Relaxed point defects in Al3PS5Cu2Mg (P-4)

Each is one defect in a periodic cell, named by the atoms that it adds and removes. Nearby atoms may have rearranged, and its site needn't be the most stable one. Unless it was free, the lattice is the bulk crystal's, which may come from another functional.

Al in place of one S atom (Al25Cu16Mg8P8S39, charge +2, atomic moments summing to 0.4 μB), relaxed in r2SCAN:
96
Lattice="7.6007 7.6007 0 -7.6007 7.6007 0 0 0 16.1218" pbc="T T T"
S -3.788 5.716 1.27
S 3.814 5.655 1.266
S 3.804 9.514 1.317
P -0.057 1.91 1.387
P -0.022 5.692 1.357
P 0.15 9.511 1.368
P -0.027 13.294 1.359
Al -3.727 9.514 1.661
Cu -3.808 3.83 2.603
Cu 3.792 7.57 2.576
Al -0.044 3.809 2.746
Al 0.058 7.598 2.709
Al 7.556 7.593 2.729
Al 0.057 11.405 2.727
Cu -3.805 7.313 2.847
Cu 3.794 4.097 2.869
S -1.935 3.794 3.989
S 1.87 3.796 4.013
S -5.729 7.596 4
S 1.931 7.572 3.981
S 5.662 7.607 3.974
S -1.884 7.652 3.958
S -1.885 11.349 3.968
S 1.928 11.427 3.993
Cu 1.843 1.889 5.35
Cu -1.912 5.726 5.286
Al 1.869 5.715 5.293
Al -1.89 9.499 5.321
Cu 1.886 9.497 5.296
Al 5.687 9.5 5.26
Cu -1.909 13.283 5.283
Al 1.869 13.285 5.295
S -3.86 5.705 6.537
S 3.742 5.681 6.534
S -3.77 9.503 6.535
S 3.835 9.509 6.533
S -0.09 1.907 6.581
S 0.018 5.704 6.564
S -0.046 9.505 6.577
S 0.019 13.282 6.565
Mg 3.802 7.601 8.035
Mg -3.8 3.8 8.067
Mg -0.016 3.804 8.09
Mg 3.796 3.797 8.079
Mg -3.804 7.599 8.059
Mg 0.001 7.6 8.078
Mg 7.589 7.596 8.061
Mg 0.003 11.398 8.102
S -1.905 7.539 9.545
S 5.69 7.538 9.539
S -5.706 7.661 9.536
S 1.913 7.661 9.538
S -1.912 3.845 9.587
S 1.894 3.76 9.574
S -1.905 11.44 9.582
S 1.91 11.371 9.584
Al 1.888 1.897 10.843
Cu -5.697 5.736 10.833
Cu 1.897 5.724 10.818
Al 5.702 5.705 10.847
Cu -1.892 9.477 10.824
Al 1.912 9.5 10.844
Cu 5.703 9.476 10.822
Al -1.903 5.706 10.857
S 0.013 1.924 12.134
S -3.781 5.702 12.138
S -0.009 5.673 12.13
S 3.818 5.676 12.115
S -3.821 9.526 12.106
S 0.027 9.522 12.124
S 3.789 9.519 12.124
S -0.014 13.282 12.132
Al -0.005 0.005 13.344
Al -3.796 7.63 13.338
Al 0.023 7.6 13.332
Al 3.807 7.594 13.324
Cu -3.796 3.805 13.476
Cu 0.003 3.802 13.51
Cu 3.8 3.801 13.471
Cu 0.012 11.406 13.497
P -5.693 7.581 14.736
P -1.888 7.626 14.72
P 1.92 7.574 14.724
P 5.694 7.633 14.727
S -1.912 3.794 14.8
S 1.923 3.797 14.803
S -1.903 11.397 14.779
S 1.921 11.416 14.798
Al 1.764 1.929 16.061
Al -1.914 5.675 16.061
Al 1.91 5.658 16.101
Al 2.013 9.53 16.059
Al 5.64 9.546 16.114
Al -1.688 9.552 16.054
Al -1.914 13.276 16.055
Al 1.909 13.263 16.106

Al in place of one S atom (Al25Cu16Mg8P8S39, charge -2, atomic moments summing to 0.4 μB), loosely relaxed in r2SCAN:
96
Lattice="7.6007 7.6007 0 -7.6007 7.6007 0 0 0 16.1218" pbc="T T T"
Al -5.647 5.647 0.032
Al -1.858 5.686 0.028
Al 1.942 9.541 0.016
Al 1.934 5.702 0.128
S 3.869 9.599 1.221
S -3.762 5.698 1.289
S 3.88 5.693 1.313
S -3.788 9.539 1.287
P -0.011 9.529 1.325
P 0.049 1.942 1.365
P -0.005 13.304 1.362
P 0 5.785 1.481
Cu 4.054 7.688 2.441
Cu -3.766 3.82 2.638
Cu -3.811 7.613 2.562
Cu 3.786 3.811 2.67
Al -7.542 7.618 2.725
Al -0.005 11.38 2.733
Al 0.038 3.84 2.78
Al 0.078 7.782 3.004
S 1.918 3.74 4.033
S -1.894 3.767 4.005
S -5.64 7.591 3.97
S -2.026 7.595 3.995
S 5.796 7.594 3.972
Al 2.351 7.746 4
S -1.909 11.364 4.003
S 1.917 11.494 3.961
Cu 1.019 9.528 4.767
Cu 1.853 1.852 5.334
Al -5.708 5.729 5.256
Cu -1.875 5.706 5.33
Al 1.869 5.714 5.283
Al -1.939 9.457 5.256
Al 5.717 9.471 5.259
Cu -1.905 13.286 5.324
S 3.882 9.464 6.535
S -0.06 1.873 6.611
S 3.805 5.543 6.647
S -3.862 5.655 6.561
S -3.796 9.459 6.57
S 0.066 13.288 6.589
S 0.009 5.593 6.675
S -0.2 9.532 6.702
Mg 0.016 7.542 8.041
Mg 3.833 7.535 7.967
Mg -3.778 7.555 8.035
Mg 3.839 11.331 8.038
Mg 0.002 3.734 8.148
Mg -3.753 11.305 8.134
Mg 0 11.437 8.135
Mg 0.007 15.18 8.071
S 1.939 7.658 9.516
S 1.925 3.728 9.634
S -1.912 3.813 9.638
S -1.89 7.523 9.559
S 5.699 7.526 9.555
S -5.677 7.652 9.551
S 1.941 11.344 9.589
S -1.873 11.426 9.674
Cu -5.69 5.71 10.828
Cu 1.924 5.738 10.821
Al 1.926 9.472 10.85
Al -1.889 5.698 10.877
Al 5.708 5.715 10.892
Cu -1.874 9.433 10.877
Cu 5.723 9.439 10.871
Al -5.681 9.469 10.889
S -3.776 5.691 12.141
S 0.01 5.702 12.129
S 0.061 9.501 12.149
S 0.004 13.292 12.148
S 0.045 1.92 12.166
S 3.823 5.701 12.15
S -3.804 9.503 12.161
S 3.789 9.503 12.152
Al -7.576 7.599 13.392
Al -3.783 7.589 13.395
Al 0.028 7.597 13.404
Al 3.812 7.602 13.401
Cu -3.781 3.803 13.514
Cu 0.056 3.833 13.522
Cu 3.786 3.807 13.514
Cu 0.026 11.397 13.52
P 5.724 7.641 14.748
S -1.861 3.847 14.78
P -5.68 7.579 14.769
P -1.887 7.629 14.752
P 1.925 7.579 14.783
S -1.899 11.412 14.768
S 1.928 11.413 14.812
S 1.927 3.86 14.861
Al -1.875 1.991 16.098
Al -5.639 9.561 16.112
Al -1.914 9.577 16.11
Al -1.916 13.277 16.093

Al in place of one P atom (Al25Cu16Mg8P7S40, charge -2), relaxed in r2SCAN:
96
Lattice="7.6007 7.6007 0 -7.6007 7.6007 0 0 0 16.1218" pbc="T T T"
Al -1.959 1.975 0.011
Al 1.916 5.641 0.013
Al -1.909 9.548 0.009
Al 1.919 13.276 0.031
S -3.789 5.693 1.301
S 3.8 5.69 1.302
S -3.738 9.514 1.288
S 3.719 9.514 1.292
Al 0.032 1.888 1.363
P -0.027 5.729 1.382
P 0.024 9.495 1.369
P -0.032 13.241 1.39
Cu -3.794 3.794 2.628
Cu -3.806 7.606 2.611
Cu 3.807 7.608 2.611
Cu -3.803 11.396 2.629
Al 0.001 7.604 2.731
Al 0.002 11.375 2.745
Al -0.009 3.805 2.787
Al -0.008 15.171 2.778
S 1.95 3.875 4.048
S -5.65 7.521 4.044
S -1.911 7.623 3.996
S 1.913 7.593 3.991
S -1.905 11.38 4.005
S 1.911 11.402 3.999
S -1.96 3.851 4.063
S 5.638 7.553 4.054
Al 5.696 9.503 5.203
Cu 1.892 1.897 5.286
Al 1.92 5.724 5.282
Al -1.892 9.501 5.259
Cu 1.885 9.495 5.314
Al 1.919 13.271 5.283
Cu -1.887 5.743 5.371
Cu -1.887 13.267 5.371
S -0.068 1.906 6.547
S -3.849 5.682 6.61
S 0.078 5.708 6.606
S 3.753 5.7 6.611
S -3.745 9.51 6.554
S -0.06 9.512 6.587
S 3.851 9.508 6.551
S 0.077 13.273 6.607
Mg 0.002 0.012 8.02
Mg -3.806 7.611 8.043
Mg 3.816 7.623 8.049
Mg 0.005 3.784 8.051
Mg 0.003 7.611 8.055
Mg -3.803 11.39 8.08
Mg 0.006 11.391 8.095
Mg 3.812 11.377 8.081
S -1.9 7.545 9.529
S 5.719 7.554 9.531
S -5.711 7.681 9.527
S 1.906 7.679 9.531
S 1.891 3.739 9.579
S -1.88 3.834 9.576
S -1.898 11.448 9.583
S 1.907 11.354 9.59
Cu -5.735 5.742 10.809
Al -1.886 5.705 10.839
Cu 1.872 5.727 10.792
Al 5.715 5.722 10.848
Cu -1.894 9.478 10.825
Cu 5.711 9.477 10.844
Al 1.885 1.889 10.878
Al 1.896 9.494 10.868
S -3.786 5.694 12.054
S -0.019 5.686 12.12
S 3.808 5.696 12.053
S -3.816 9.505 12.113
S 0.016 9.511 12.136
S 3.774 9.5 12.12
S -0.025 13.299 12.136
S 0.016 1.925 12.158
Al -3.799 7.57 13.339
Al 3.794 7.567 13.35
Al 0 0.009 13.416
Al -0.006 7.59 13.38
Cu -3.746 11.434 13.436
Cu 3.745 11.426 13.441
Cu -0.001 11.405 13.512
Cu -0.003 3.819 13.562
S -1.981 3.839 14.737
S 1.98 3.863 14.729
P -5.655 7.554 14.711
P -1.91 7.623 14.732
P 1.898 7.576 14.734
P 5.657 7.611 14.715
S -1.902 11.403 14.803
S 1.899 11.422 14.805
Al -1.934 5.654 16.096
Al 5.66 5.686 16.109
Al 1.921 9.538 16.092
Al -5.624 9.564 16.072

Al in place of one P atom (Al25Cu16Mg8P7S40, charge -1, atomic moments summing to 0.4 μB), relaxed in r2SCAN:
96
Lattice="7.6007 7.6007 0 -7.6007 7.6007 0 0 0 16.1218" pbc="T T T"
Al 1.929 5.629 0.011
Al -5.673 5.694 0.028
Al -1.897 9.547 0.003
Al 0.024 1.898 1.238
S -3.788 5.691 1.31
S 3.806 5.692 1.307
S -3.729 9.515 1.289
S 3.7 9.513 1.294
P -0.027 5.632 1.387
P 0.022 9.501 1.377
P -0.024 13.347 1.406
Cu -3.795 7.609 2.604
Cu 3.801 7.608 2.606
Cu -3.796 11.396 2.623
Cu 3.798 11.394 2.624
Al 0.002 7.569 2.725
Al 0.001 11.419 2.742
Al 0.002 0.051 2.895
Al -0.007 3.749 2.898
S -1.907 7.611 3.986
S 1.912 7.58 3.983
S -1.907 11.389 3.996
S 1.91 11.41 3.993
S -1.968 3.81 4.062
S 1.961 3.843 4.052
S -5.629 7.548 4.053
S 5.63 7.585 4.057
Al -1.881 9.5 5.247
Cu 1.896 1.896 5.32
Al 1.915 5.719 5.285
Cu 1.874 9.491 5.299
Al 5.668 9.498 5.27
Al 1.916 13.27 5.288
Cu -1.881 5.729 5.353
Cu -1.88 13.274 5.358
S -3.73 9.509 6.55
S -0.073 1.908 6.562
S -3.841 5.677 6.59
S 0.075 5.696 6.596
S 3.757 5.697 6.589
S -0.058 9.509 6.577
S 3.817 9.505 6.569
S 0.076 13.281 6.601
Mg 0.005 0.009 8.041
Mg -3.798 7.607 8.041
Mg 0.008 3.788 8.073
Mg 0.001 7.608 8.05
Mg 3.805 7.607 8.061
Mg -3.793 11.391 8.079
Mg 0.004 11.39 8.09
Mg 3.801 11.386 8.095
S -1.897 7.542 9.528
S 5.713 7.555 9.535
S -5.7 7.68 9.528
S 1.896 7.673 9.534
S 1.902 3.747 9.579
S -1.887 3.831 9.579
S -1.893 11.449 9.584
S 1.897 11.359 9.595
Cu -5.734 5.746 10.811
Al -1.886 5.704 10.839
Cu 1.874 5.727 10.8
Al 5.713 5.722 10.849
Cu -1.889 9.476 10.822
Al -5.704 9.494 10.873
Al 1.886 9.494 10.865
Cu 5.705 9.478 10.85
S 0.022 1.924 12.15
S -3.785 5.69 12.059
S -0.02 5.684 12.124
S 3.809 5.688 12.063
S -3.806 9.501 12.116
S 0.013 9.517 12.143
S 3.765 9.501 12.119
S -0.024 13.296 12.136
Al -3.779 7.568 13.333
Al 3.777 7.567 13.338
Al -0.003 0.01 13.397
Al -0.001 7.59 13.371
Cu -3.722 11.425 13.438
Cu 3.721 11.421 13.438
Cu 0 3.814 13.55
Cu -0.001 11.408 13.513
S -1.988 3.841 14.717
S 1.987 3.863 14.715
P -5.651 7.557 14.693
P -1.894 7.616 14.739
P 1.891 7.565 14.743
P 5.648 7.615 14.7
S -1.89 11.415 14.824
S 1.888 11.432 14.823
Al -5.55 9.563 16.018
Al -1.944 5.643 16.091
Al 5.662 5.707 16.111
Al 1.903 9.534 16.083
Al 5.556 9.581 16.076

Al in place of one Cu atom (Al25Cu15Mg8P8S40, charge +2), loosely relaxed in r2SCAN:
96
Lattice="7.6007 7.6007 0 -7.6007 7.6007 0 0 0 16.1218" pbc="T T T"
Al -5.652 5.659 0.007
Al 5.654 9.545 0.008
S -3.791 5.705 1.316
S 3.815 5.651 1.327
S -3.812 9.549 1.326
S 3.791 9.498 1.314
P 0.015 1.897 1.37
P -0.036 5.703 1.372
P 0.038 9.503 1.372
P -0.014 13.3 1.366
Cu -3.8 3.8 2.625
Al 3.8 3.799 2.63
Cu -3.803 7.597 2.629
Cu 3.803 7.602 2.619
Al -0.056 3.797 2.707
Al 0.056 11.406 2.711
Al 0.001 15.198 2.748
Al 0.002 7.603 2.752
S -1.908 3.785 3.989
S 1.951 3.822 3.966
S -5.685 7.579 3.973
S -1.922 7.618 3.974
S 1.926 7.584 3.973
S 5.685 7.624 3.97
S -1.952 11.382 3.967
S 1.91 11.416 3.99
Al -1.895 1.901 5.273
Cu -1.89 5.705 5.303
Cu 5.726 5.74 5.303
Al 1.911 5.766 5.318
Al -1.909 9.436 5.316
Cu -5.724 9.468 5.303
Cu 1.89 9.495 5.303
Al 1.895 13.3 5.272
S -3.846 5.696 6.538
S 3.778 5.689 6.543
S -3.775 9.513 6.544
S 3.846 9.505 6.538
S -0.049 1.917 6.563
S 0.058 5.683 6.562
S -0.058 9.519 6.563
S 0.05 13.284 6.564
Mg 0 0 8.055
Mg -3.801 3.8 8.075
Mg -0.003 3.796 8.106
Mg 3.802 3.801 8.102
Mg -3.81 7.59 8.06
Mg 0 7.6 8.065
Mg 3.81 7.611 8.059
Mg 0.004 11.405 8.106
S -1.904 7.533 9.537
S 5.706 7.54 9.543
S -5.706 7.662 9.544
S 1.904 7.667 9.537
S -1.908 3.84 9.589
S 1.9 3.765 9.593
S -1.898 11.436 9.593
S 1.908 11.36 9.591
Cu -5.704 5.728 10.835
Cu 1.885 5.738 10.831
Cu -1.886 9.462 10.83
Cu 5.704 9.473 10.835
Al 1.891 1.895 10.857
Al -1.9 5.704 10.861
Al 1.902 9.496 10.862
Al -1.892 13.306 10.856
S 0.015 1.915 12.148
S -3.784 5.684 12.133
S -0.02 5.685 12.149
S 3.815 5.687 12.117
S -3.816 9.514 12.117
S 0.021 9.52 12.146
S 3.786 9.517 12.134
S -0.016 13.283 12.146
Al -3.798 7.605 13.337
Al 3.798 7.596 13.337
Al 0 7.603 13.365
Al 0 15.199 13.366
Cu -3.802 3.801 13.5
Cu -0.001 3.8 13.514
Cu 3.801 3.8 13.457
Cu 0.002 11.402 13.517
P -5.683 7.581 14.746
P 1.914 7.573 14.748
P 5.683 7.627 14.745
S -1.909 3.789 14.814
S 1.925 3.813 14.798
P -1.914 7.623 14.75
S -1.923 11.39 14.801
S 1.909 11.412 14.818
Al -1.875 13.267 16.048
Al 1.876 1.939 16.051
Al -1.96 5.664 16.089
Al 1.866 5.654 16.096
Al -1.863 9.546 16.095
Al 1.96 9.533 16.087

Al in place of one Cu atom (Al25Cu15Mg8P8S40, charge +1, atomic moments summing to 0.2 μB), loosely relaxed in r2SCAN:
96
Lattice="7.6007 7.6007 0 -7.6007 7.6007 0 0 0 16.1218" pbc="T T T"
Al -1.939 1.942 0.011
Al 1.941 13.257 0.013
S -3.789 5.696 1.314
S 3.814 5.653 1.324
S -3.814 9.549 1.324
S 3.791 9.505 1.314
P 0.014 1.903 1.373
P -0.036 5.697 1.376
P 0.037 9.503 1.378
P -0.013 13.301 1.373
Cu -3.801 3.8 2.625
Al 3.801 3.8 2.62
Cu -3.802 7.593 2.615
Cu 3.802 7.607 2.614
Al 0.001 0.001 2.731
Al -0.055 3.797 2.701
Al 0.001 7.6 2.734
Al 0.057 11.406 2.7
S -1.911 3.786 3.99
S 1.945 3.816 3.959
S -5.684 7.581 3.965
S -1.922 7.616 3.967
S 1.923 7.587 3.968
S 5.686 7.621 3.965
S -1.943 11.386 3.959
S 1.911 11.416 3.99
Al -1.89 1.9 5.254
Cu -1.892 5.706 5.299
Cu 5.722 5.739 5.299
Al 1.905 5.758 5.288
Al -1.905 9.444 5.288
Cu -5.721 9.465 5.299
Cu 1.892 9.496 5.3
Al 1.89 13.302 5.254
S -3.853 5.695 6.536
S 3.767 5.688 6.537
S -3.766 9.514 6.537
S 3.854 9.506 6.537
S -0.049 1.919 6.562
S 0.061 5.683 6.557
S -0.061 9.519 6.558
S 0.05 13.283 6.562
Mg 0 0 8.048
Mg -3.809 7.593 8.049
Mg 3.809 7.609 8.049
Mg -3.799 3.8 8.071
Mg -0.001 3.799 8.102
Mg 3.8 3.801 8.094
Mg 0.001 7.601 8.055
Mg 0.002 11.403 8.102
S -1.904 7.534 9.534
S 5.705 7.538 9.539
S -5.705 7.662 9.54
S 1.905 7.668 9.534
S -1.905 3.844 9.591
S 1.9 3.758 9.596
S -1.9 11.443 9.595
S 1.907 11.357 9.591
Cu -5.704 5.728 10.837
Cu 1.887 5.737 10.833
Cu -1.885 9.464 10.833
Cu 5.703 9.472 10.837
Al -1.9 5.709 10.867
Al 5.707 5.712 10.866
Al -5.705 9.489 10.867
Al 1.9 9.493 10.868
S 0.018 1.917 12.15
S -3.782 5.69 12.139
S 3.816 5.692 12.127
S -3.814 9.51 12.127
S 3.782 9.511 12.139
S -0.021 5.686 12.151
S 0.022 9.514 12.153
S -0.017 13.287 12.152
Al 0 0.001 13.382
Al -3.8 7.605 13.364
Al 0 7.599 13.385
Al 3.802 7.597 13.364
Cu -3.8 3.8 13.502
Cu -0.003 3.8 13.519
Cu 3.8 3.801 13.467
Cu 0.004 11.401 13.518
S -1.909 3.789 14.823
S 1.921 3.815 14.806
P -5.69 7.574 14.762
P -1.911 7.626 14.762
P 1.912 7.578 14.763
P 5.691 7.624 14.762
S -1.919 11.386 14.804
S 1.911 11.412 14.821
Al 1.87 1.939 16.054
Al -1.949 5.668 16.091
Al 1.859 5.655 16.101
Al -1.858 9.548 16.102
Al 1.951 9.536 16.093
Al -1.868 13.26 16.055

Al in place of one Mg atom (Al49Cu32Mg15P16S80, charge +1), relaxed in r2SCAN:
192
Lattice="15.2015 0 0 0 15.2015 0 0 0 16.1218" pbc="T T T"
Al 5.667 1.946 0.018
Al 13.264 1.947 0.021
Al 1.932 5.653 0.021
Al 9.538 5.652 0.023
Al 5.664 9.55 0.023
Al 13.269 9.549 0.021
Al 1.938 13.254 0.021
Al 9.534 13.256 0.018
S 3.79 1.911 1.309
S 11.394 1.903 1.316
S 3.806 5.69 1.312
S 11.415 5.684 1.316
S 3.787 9.517 1.317
S 11.395 9.512 1.312
S 3.807 13.299 1.316
S 11.411 13.291 1.309
P 0.024 1.908 1.367
P 7.627 1.905 1.368
P 7.574 5.688 1.367
P 15.175 5.689 1.376
P 0.026 9.512 1.375
P 7.627 9.514 1.366
P 7.574 13.297 1.368
P 15.178 13.294 1.368
Cu 3.807 0.008 2.613
Cu 3.787 3.799 2.629
Cu 11.418 3.792 2.637
Cu 3.797 7.603 2.609
Cu 11.403 7.599 2.609
Cu 3.783 11.409 2.637
Cu 11.413 11.403 2.629
Cu 11.394 15.193 2.613
Al 0 0 2.727
Al 7.601 0 2.74
Al 0 7.601 2.74
Al 7.601 7.601 2.73
Al 0.006 3.795 2.758
Al 7.602 3.798 2.753
Al 7.6 11.404 2.753
Al 15.196 11.407 2.758
S 5.69 0.021 3.989
S 13.295 0.005 3.987
S 1.904 3.8 4.014
S 5.687 3.787 3.987
S 9.515 3.816 3.989
S 13.311 3.761 4.023
S 1.909 7.58 3.988
S 5.69 7.621 3.975
S 9.511 7.581 3.975
S 13.292 7.622 3.987
S 1.89 11.44 4.023
S 5.686 11.386 3.989
S 9.514 11.415 3.987
S 13.297 11.401 4.013
S 1.906 15.197 3.987
S 9.511 15.181 3.989
Cu 1.869 1.888 5.321
Al 5.712 1.908 5.257
Cu 9.46 1.897 5.299
Al 13.288 1.868 5.267
Al 1.898 5.699 5.266
Cu 5.734 5.709 5.297
Al 9.492 5.701 5.255
Cu 13.33 5.707 5.306
Cu 1.871 9.494 5.306
Al 5.709 9.501 5.255
Cu 9.467 9.493 5.297
Al 13.303 9.503 5.266
Al 1.913 13.334 5.267
Cu 5.741 13.305 5.299
Al 9.49 13.294 5.257
Cu 13.332 13.314 5.32
S 3.846 1.917 6.542
S 11.438 1.913 6.542
S 3.763 5.698 6.537
S 11.357 5.697 6.533
S 3.844 9.504 6.533
S 11.439 9.504 6.536
S 3.764 13.289 6.542
S 11.356 13.285 6.542
S 7.532 1.907 6.59
S 0.065 5.678 6.588
S 7.666 5.695 6.582
S 7.535 9.507 6.582
S 15.136 9.523 6.588
S 7.669 13.295 6.59
S 15.144 1.805 6.678
S 0.057 13.397 6.678
Mg 3.813 0.002 8.006
Mg 11.389 -0.001 8.006
Mg 3.806 7.603 8.033
Mg 11.395 7.599 8.033
Al 0 0 8.061
Mg 7.601 0 8.066
Mg -0.001 3.813 8.118
Mg 3.817 3.813 8.062
Mg 7.599 3.806 8.09
Mg 11.389 3.817 8.062
Mg 0 7.601 8.057
Mg 7.601 7.601 8.062
Mg 0.001 11.388 8.118
Mg 3.813 11.385 8.062
Mg 7.602 11.396 8.09
Mg 11.385 11.389 8.062
S 1.804 0.058 9.445
S 13.397 15.144 9.445
S 9.523 0.065 9.535
S 5.695 7.536 9.541
S 13.295 7.532 9.532
S 1.907 7.669 9.532
S 9.507 7.666 9.542
S 5.678 15.136 9.535
S 1.912 3.763 9.581
S 5.697 3.845 9.59
S 9.504 3.763 9.587
S 13.286 3.845 9.582
S 1.916 11.356 9.582
S 5.697 11.438 9.587
S 9.504 11.357 9.59
S 13.289 11.438 9.581
Cu 5.707 1.871 10.818
Cu 13.312 1.87 10.807
Cu 1.897 5.741 10.825
Cu 9.492 5.735 10.828
Cu 5.709 9.466 10.828
Cu 13.304 9.46 10.825
Cu 1.888 13.332 10.807
Cu 9.494 13.33 10.818
Al 1.868 1.913 10.856
Al 9.502 1.898 10.857
Al 5.7 5.71 10.868
Al 13.294 5.712 10.866
Al 1.907 9.489 10.866
Al 9.501 9.492 10.868
Al 5.699 13.303 10.857
Al 13.333 13.289 10.856
S 0.005 1.906 12.136
S 3.761 1.89 12.101
S 7.621 1.91 12.135
S 11.4 1.905 12.11
S 3.815 5.686 12.134
S 7.58 5.69 12.148
S 11.415 5.687 12.136
S 15.181 5.691 12.134
S 0.021 9.511 12.134
S 3.786 9.515 12.136
S 7.622 9.512 12.148
S 11.386 9.516 12.134
S 3.801 13.296 12.11
S 7.58 13.292 12.135
S 11.44 13.311 12.1
S 15.196 13.295 12.136
Al 0 0 13.395
Al 7.601 0 13.382
Al 11.406 0.006 13.365
Al 0 7.601 13.383
Al 3.798 7.6 13.37
Al 7.601 7.601 13.392
Al 11.404 7.602 13.37
Al 3.795 15.196 13.366
Cu 3.792 3.783 13.488
Cu 7.598 3.798 13.515
Cu 11.402 3.788 13.495
Cu 15.192 3.807 13.511
Cu 0.007 11.394 13.511
Cu 3.798 11.413 13.496
Cu 7.602 11.404 13.515
Cu 11.409 11.418 13.489
P 5.69 0.026 14.748
P 9.512 15.176 14.749
P 13.294 0.024 14.756
S 1.902 3.808 14.808
S 5.684 3.787 14.808
S 9.511 3.806 14.812
S 13.291 3.79 14.815
P 1.904 7.575 14.757
P 5.688 7.627 14.757
P 9.513 7.575 14.758
P 13.297 7.627 14.757
S 1.91 11.411 14.815
S 5.689 11.396 14.813
S 9.516 11.415 14.808
S 13.299 11.394 14.809
P 1.906 15.178 14.756
Al 1.948 1.938 16.102
Al 9.549 1.933 16.102
Al 5.651 5.664 16.1
Al 13.256 5.667 16.105
Al 1.946 9.535 16.105
Al 9.55 9.538 16.1
Al 5.652 13.27 16.101
Al 13.254 13.264 16.102
